Relaxed structures: CoPTe

Films of CoPTe with (100) faces were cut to different thicknesses. Each has the bulk's composition, and bare surfaces. Indices refer to the conventional cell of the ordered crystal (Pca21). The in-plane lattice was held at the bulk's, and all atoms relaxed.

CoPTe (Pca21), relaxed in PBEsol (VASP):
{"group": "Pca2_1", "cell": {"a": 5.776, "b": 5.787, "c": 5.781}, "sites": [["Co", "4a", 0.0203, 0.7221, 0.4916], ["P", "4a", 0.13, 0.6131, 0.1288], ["Te", "4a", 0.1207, 0.1374, 0.3763]]}

The (100) surface of CoPTe (Pca21), 5.8 Å film, relaxed in r2SCAN (VASP):
12
Lattice="5.8603 0 0 0 5.8414 0 0 0 17.3895" pbc="T T F"
Te 0.711 5.08 6.469
P 3.476 3.827 6.885
Co 4.324 5.703 7.424
Co 1.649 2.919 7.496
Te 5.139 2.154 7.696
P 2.283 0.723 7.895
P 2.283 3.644 9.495
Te 5.139 5.075 9.694
Co 1.649 5.839 9.894
Co 4.324 2.782 9.965
P 3.476 0.906 10.505
Te 0.711 2.16 10.92

The (100) surface of CoPTe (Pca21), 5.8 Å film, relaxed in PBEsol (VASP):
12
Lattice="5.7875 0 0 0 5.7814 0 0 0 17.3895" pbc="T T F"
Te 0.684 4.998 6.485
P 3.421 3.814 6.977
Co 1.619 2.885 7.497
Co 4.272 5.653 7.467
Te 5.106 2.113 7.685
P 2.261 0.734 7.896
P 2.261 3.625 9.493
Te 5.106 5.003 9.704
Co 4.272 2.762 9.923
Co 1.619 5.775 9.892
P 3.421 0.924 10.413
Te 0.684 2.107 10.904

The (100) surface of CoPTe (Pca21), 8.7 Å film, relaxed in r2SCAN (VASP):
18
Lattice="5.8603 0 0 0 5.8414 0 0 0 20.2777" pbc="T T F"
Te 0.649 5.094 6.435
P 3.375 3.846 6.833
Co 4.219 5.729 7.339
Co 1.58 2.908 7.506
Te 5.05 2.174 7.705
P 2.186 0.7 7.943
P 2.287 3.664 9.434
Te 5.083 5.102 9.508
Co 1.613 5.773 10.034
Co 4.247 2.852 10.244
P 3.573 0.744 10.844
Te 0.777 2.181 10.77
P 3.675 3.621 12.334
Te 0.811 5.095 12.572
Co 4.28 5.829 12.772
Co 1.642 2.809 12.939
P 2.485 0.926 13.445
Te 5.212 2.173 13.843

The (100) surface of CoPTe (Pca21), 8.7 Å film, relaxed in PBEsol (VASP):
18
Lattice="5.7875 0 0 0 5.7814 0 0 0 20.2777" pbc="T T F"
Te 0.566 5.005 6.474
P 3.24 3.827 6.931
Co 4.111 5.677 7.373
Co 1.475 2.858 7.557
Te 4.929 2.134 7.752
P 2.11 0.7 7.972
P 2.273 3.663 9.44
Te 5.037 5.048 9.52
Co 1.593 5.719 10.05
Co 4.194 2.829 10.227
P 3.515 0.772 10.838
Te 0.751 2.158 10.758
P 3.678 3.591 12.306
Te 0.858 5.025 12.526
Co 4.312 5.748 12.721
Co 1.676 2.786 12.905
P 2.547 0.937 13.346
Te 5.222 2.115 13.803

The (100) surface of CoPTe (Pca21), 11.6 Å film, relaxed in r2SCAN (VASP):
24
Lattice="5.8603 0 0 0 5.8414 0 0 0 23.1658" pbc="T T F"
Te 0.696 5.13 6.392
P 3.432 3.855 6.786
Co 4.263 5.751 7.301
Co 1.624 2.929 7.47
Te 5.084 2.196 7.731
P 2.224 0.718 7.929
P 2.32 3.651 9.406
Te 5.107 5.106 9.465
Co 1.656 5.766 10.015
Co 4.272 2.84 10.234
Te 0.846 2.172 10.803
P 3.638 0.7 10.866
P 3.638 3.62 12.3
Te 0.846 5.092 12.363
Co 4.272 5.761 12.932
Co 1.656 2.845 13.151
Te 5.107 2.186 13.7
P 2.32 0.731 13.76
P 2.224 3.639 15.237
Te 5.084 5.117 15.435
Co 1.624 0.008 15.696
Co 4.263 2.83 15.865
P 3.432 0.934 16.38
Te 0.696 2.21 16.774

The (100) surface of CoPTe (Pca21), 11.6 Å film, relaxed in PBEsol (VASP):
24
Lattice="5.7875 0 0 0 5.7814 0 0 0 23.1658" pbc="T T F"
Te 0.663 5.047 6.433
P 3.355 3.839 6.877
Co 4.203 5.704 7.339
Co 1.573 2.881 7.51
Te 5.018 2.16 7.792
P 2.195 0.72 7.976
P 2.322 3.639 9.414
Te 5.074 5.043 9.483
Co 1.65 5.706 10.032
Co 4.235 2.805 10.253
Te 0.84 2.142 10.815
P 3.595 0.706 10.889
P 3.595 3.597 12.277
Te 0.84 5.033 12.351
Co 4.235 5.695 12.913
Co 1.65 2.815 13.134
Te 5.074 2.153 13.683
P 2.322 0.748 13.752
P 2.195 3.611 15.19
Te 5.018 5.051 15.373
Co 1.573 5.771 15.655
Co 4.203 2.813 15.827
P 3.355 0.949 16.289
Te 0.663 2.157 16.733
